Relaxed surfaces of Sn5S5P12 (P21)

Miller indices refer to the conventional cell with roughly a = 19.7 Å, b = 4.5 Å, c = 11.4 Å, beta = 99.0°. A slab's termination, or an adsorbate's site, needn't be the most stable one. Unless it was free, the lattice is the bulk crystal's, which may come from another functional.

A (001) slab (24 P, 10 S and 10 Sn atoms), relaxed in r2SCAN+rVV10 with the first 22 atoms held:
44
Lattice="4.4409 0 0 0 19.7565 0 0 0 22.9048" pbc="T T F"
P 1.196 15.021 9.259
P 4.149 16.629 9.281
P 1.198 18.239 9.342
P 4.154 13.408 9.377
P 4.162 0.105 9.516
P 1.198 11.785 9.508
P 1.203 1.745 9.688
P 4.168 10.144 9.696
P 1.201 8.482 9.832
P 4.183 3.414 9.858
P 1.203 5.104 9.929
P 4.184 6.798 9.943
Sn 2.416 14.829 12.618
Sn 2.4 18.856 12.612
Sn 2.371 3.046 12.784
Sn 2.392 10.855 12.781
Sn 2.37 6.942 12.896
S 4.139 16.848 12.907
S 4.128 1.078 13.025
S 4.145 12.839 13.031
S 4.122 4.99 13.214
S 4.132 8.896 13.212
P 1.949 14.977 7.149
P 3.4 16.666 7.172
P 1.949 18.353 7.233
P 3.403 13.299 7.268
P 3.409 0.256 7.409
P 1.944 11.635 7.398
P 1.946 1.902 7.575
P 3.414 10 7.586
P 3.423 3.521 7.744
P 1.946 8.369 7.715
P 1.948 5.14 7.808
P 3.426 6.755 7.825
S 1.916 14.878 15.146
S 1.91 18.802 15.149
S 1.904 2.974 15.335
S 1.913 10.929 15.323
S 1.903 6.946 15.445
Sn 0.155 16.841 15.465
Sn 0.153 0.996 15.578
Sn 0.171 12.915 15.577
Sn 0.176 8.949 15.748
Sn 0.167 4.949 15.753

A (101) slab (48 P, 20 S and 20 Sn atoms), relaxed in r2SCAN+rVV10:
88
Lattice="4.4409 0 0 0 24.5264 0 0 0 33.6766" pbc="T T F"
S 4.092 5.343 7.009
Sn 2.215 3.649 7.546
P 2.999 18.906 8.061
P 2.044 16.928 8.393
S 4.061 1.996 8.936
P 3.508 15.416 9.047
Sn 4.167 6.348 9.226
P 0.211 19.405 9.205
Sn 2.367 0.103 9.56
P 2.015 13.914 9.693
S 1.825 4.83 9.905
P 1.236 17.763 10.304
P 3.469 12.384 10.354
S 4.116 23.079 10.886
P 1.996 10.848 10.96
P 4.212 16.257 10.987
Sn 0.086 3.107 11.176
Sn 2.375 21.204 11.532
P 3.459 9.312 11.6
P 1.268 14.749 11.643
S 1.89 1.309 11.823
P 1.982 7.756 12.191
P 4.241 13.207 12.297
S 4.121 19.625 12.795
P 3.438 6.21 12.902
P 1.252 11.653 12.919
Sn 0.145 24.293 13.122
Sn 2.365 17.752 13.476
P 4.207 10.136 13.55
P 1.985 4.69 13.679
S 1.907 22.421 13.796
P 1.229 8.601 14.135
P 3.441 3.242 14.567
S 4.143 16.179 14.641
P 4.173 7.143 14.807
Sn 2.397 14.245 15.111
Sn 0.176 20.838 15.053
P 1.97 1.828 15.466
P 1.218 5.707 15.535
S 1.921 18.954 15.761
S 4.157 12.619 16.235
P 3.439 0.471 16.413
P 4.175 4.334 16.388
Sn 2.423 10.675 16.735
Sn 0.203 17.281 16.941
P 1.219 2.959 17.263
P 1.955 23.622 17.288
S 1.936 15.338 17.441
S 4.142 9.003 17.916
P 3.439 22.249 18.142
P 4.19 1.601 18.211
Sn 2.397 7.118 18.624
Sn 0.176 13.711 18.566
P 1.953 20.813 18.87
S 1.923 11.777 19.035
P 1.221 0.187 19.11
P 3.45 19.355 19.542
S 4.128 5.535 19.881
P 4.205 23.266 19.998
P 1.986 17.82 20.126
Sn 0.145 10.204 20.2
Sn 2.365 3.663 20.554
P 3.473 16.304 20.757
P 1.218 21.746 20.775
S 1.9 8.331 20.882
P 2.021 14.749 21.379
P 4.202 20.201 21.485
S 4.111 2.121 21.854
P 3.488 13.208 22.034
Sn 0.155 6.752 22.145
P 1.239 18.645 22.077
Sn 2.306 0.323 22.501
P 1.991 11.7 22.69
P 4.216 17.108 22.716
S 1.895 4.877 22.79
P 1.248 15.572 23.323
P 3.456 10.193 23.373
S 4.046 23.126 23.771
P 4.236 14.042 23.984
Sn 0.147 3.326 24.116
P 2.432 8.552 24.472
Sn 1.947 21.608 24.451
P 1.287 12.54 24.629
S 1.84 1.434 24.74
P 4.265 11.029 25.283
P 0.778 9.05 25.616
Sn 4.436 24.307 26.13
S 1.871 22.613 26.668

A (102) slab (48 P, 20 S and 20 Sn atoms), relaxed in r2SCAN+rVV10 with the first 48 atoms held:
88
Lattice="4.4409 0 0 0 43.0363 0 0 0 28.4393" pbc="T T F"
Sn 2.4 1.681 11.402
P 1.963 23.758 11.519
Sn 0.196 12.019 11.851
P 3.424 22.109 11.894
P 4.184 32.382 11.991
S 1.918 9.995 12.102
S 4.139 42.857 12.213
P 1.963 20.471 12.325
P 1.203 30.743 12.421
Sn 2.416 40.833 12.464
P 4.183 29.094 12.796
Sn 0.179 8.135 12.914
P 3.422 18.875 12.874
S 1.908 6.118 13.034
P 1.203 27.439 13.07
P 4.162 25.811 13.335
P 1.948 17.307 13.441
S 4.145 39.021 13.385
P 1.198 24.199 13.593
Sn 2.392 37.041 13.664
Sn 0.151 4.282 13.783
S 1.902 2.293 13.879
P 4.149 22.63 13.956
P 3.418 15.773 14.053
P 1.196 21.072 14.357
P 1.933 14.241 14.606
S 4.132 35.264 14.594
Sn 0.149 0.493 14.698
Sn 2.37 33.296 14.802
P 4.154 19.547 14.894
S 1.912 41.561 14.906
P 3.416 12.716 15.143
P 1.198 18.015 15.447
P 1.928 11.159 15.544
S 4.122 31.495 15.62
Sn 2.371 29.506 15.716
Sn 0.172 39.784 15.835
P 3.419 9.589 15.907
P 4.168 16.481 16.059
S 1.925 37.804 16.115
P 1.942 7.977 16.165
P 3.423 6.349 16.429
S 4.128 27.67 16.465
P 1.201 14.914 16.625
Sn 2.4 25.653 16.586
P 1.963 4.694 16.703
Sn 0.196 35.991 17.036
P 4.184 13.318 17.175
P 3.453 38.213 8.047
P 2.475 40.21 8
P 1.99 36.611 8.489
P 3.451 35.027 8.992
P 0.904 40.555 9.303
S 4.2 11.475 9.535
P 1.98 33.444 9.484
Sn 2.426 9.596 9.558
P 3.431 31.85 9.95
P 4.248 38.767 10.059
P 1.955 30.263 10.356
Sn 2.394 5.612 10.528
S 4.121 7.617 10.457
P 1.277 37.195 10.515
P 3.424 28.666 10.721
P 1.947 27.051 10.985
P 4.215 35.635 11.011
S 4.121 3.711 11.298
P 3.413 25.416 11.258
P 1.217 34.012 11.518
P 3.006 2.831 17.317
S 1.907 33.971 17.269
S 4.181 23.787 17.379
P 1.185 11.666 17.593
Sn 2.445 21.808 17.616
P 4.172 10.015 17.977
Sn 0.171 32.115 18.083
P 1.182 8.346 18.248
S 1.906 30.091 18.2
P 4.139 6.71 18.507
S 4.157 19.796 18.502
P 0.185 3.063 18.574
P 1.152 5.065 18.752
Sn 2.057 18.159 18.907
Sn 0.166 28.23 18.956
S 1.924 26.226 19.051
Sn 0.202 24.365 19.88
S 1.925 22.386 20.024
Sn 0.099 20.487 21.052
S 1.982 18.733 21.273

A (10-2) slab (48 P, 20 S and 20 Sn atoms), relaxed in r2SCAN+rVV10 with the first 42 atoms held:
88
Lattice="4.4409 0 0 0 39.1617 0 0 0 28.2112" pbc="T T F"
S 4.132 5.543 11.695
Sn 0.151 36.442 11.693
Sn 2.392 7.543 11.847
P 1.203 18.629 11.956
P 1.933 25.538 11.968
S 1.908 38.396 12.03
P 3.418 27.13 12.31
P 4.183 20.178 12.6
P 1.948 28.755 12.603
S 4.145 9.37 12.659
Sn 2.416 11.395 12.837
Sn 0.179 1.01 12.996
P 3.422 30.385 12.952
P 1.203 21.776 13.156
S 1.918 3.017 13.293
P 1.963 32.03 13.331
S 4.139 13.245 13.696
P 4.184 23.394 13.658
P 3.424 33.648 13.833
Sn 2.4 15.253 13.993
P 1.201 25.039 14.037
Sn 0.196 4.867 14.152
S 1.925 6.892 14.33
P 4.168 26.669 14.386
P 1.963 35.246 14.389
P 1.198 28.294 14.679
S 4.128 17.028 14.959
P 4.154 29.886 15.022
P 3.423 36.795 15.033
Sn 0.172 8.72 15.142
S 1.912 10.719 15.294
Sn 2.371 18.982 15.296
P 1.196 31.464 15.374
P 1.942 38.316 15.67
P 4.149 32.998 15.858
Sn 0.149 12.499 16.16
P 3.419 0.658 16.305
S 4.122 20.72 16.268
S 1.902 14.46 16.419
P 1.198 34.521 16.382
Sn 2.37 22.68 16.527
P 1.928 2.182 16.828
Sn 1.926 31.847 7.443
S 4.047 33.411 7.997
Sn 2.339 35.558 8.376
P 2.922 14.172 8.763
P 1.978 16.18 8.903
S 4.121 37.282 9.258
P 3.433 17.748 9.442
Sn 2.365 0.087 9.624
S 1.839 30.943 9.705
P 0.133 13.773 9.943
P 1.958 19.319 9.969
Sn 0.028 32.576 10.527
S 4.132 1.807 10.583
P 3.412 20.859 10.602
S 1.845 34.686 10.704
Sn 2.365 3.766 10.844
P 1.154 15.516 10.869
P 1.941 22.405 11.129
P 4.134 17.073 11.441
P 3.417 23.955 11.612
P 4.169 36.034 17.011
P 3.419 3.704 17.295
Sn 0.143 16.194 17.385
S 4.098 24.433 17.4
Sn 2.254 26.534 17.391
P 1.937 5.276 17.627
P 1.189 37.565 17.644
S 1.903 18.149 17.718
P 3.426 6.865 17.933
S 4.087 28.21 18.086
P 1.933 8.463 18.194
P 4.171 39.106 18.292
P 3.411 10.068 18.443
Sn 0.157 19.901 18.671
P 1.18 1.545 18.839
S 1.906 21.903 18.986
P 2.43 11.944 19.122
P 4.172 3.168 19.336
P 1.185 4.818 19.69
Sn 0.144 23.689 19.772
P 4.175 6.474 20.017
S 1.842 25.877 19.976
P 1.226 8.097 20.275
P 0.773 11.733 20.344
Sn 4.168 27.475 20.414
P 4.22 9.741 20.505
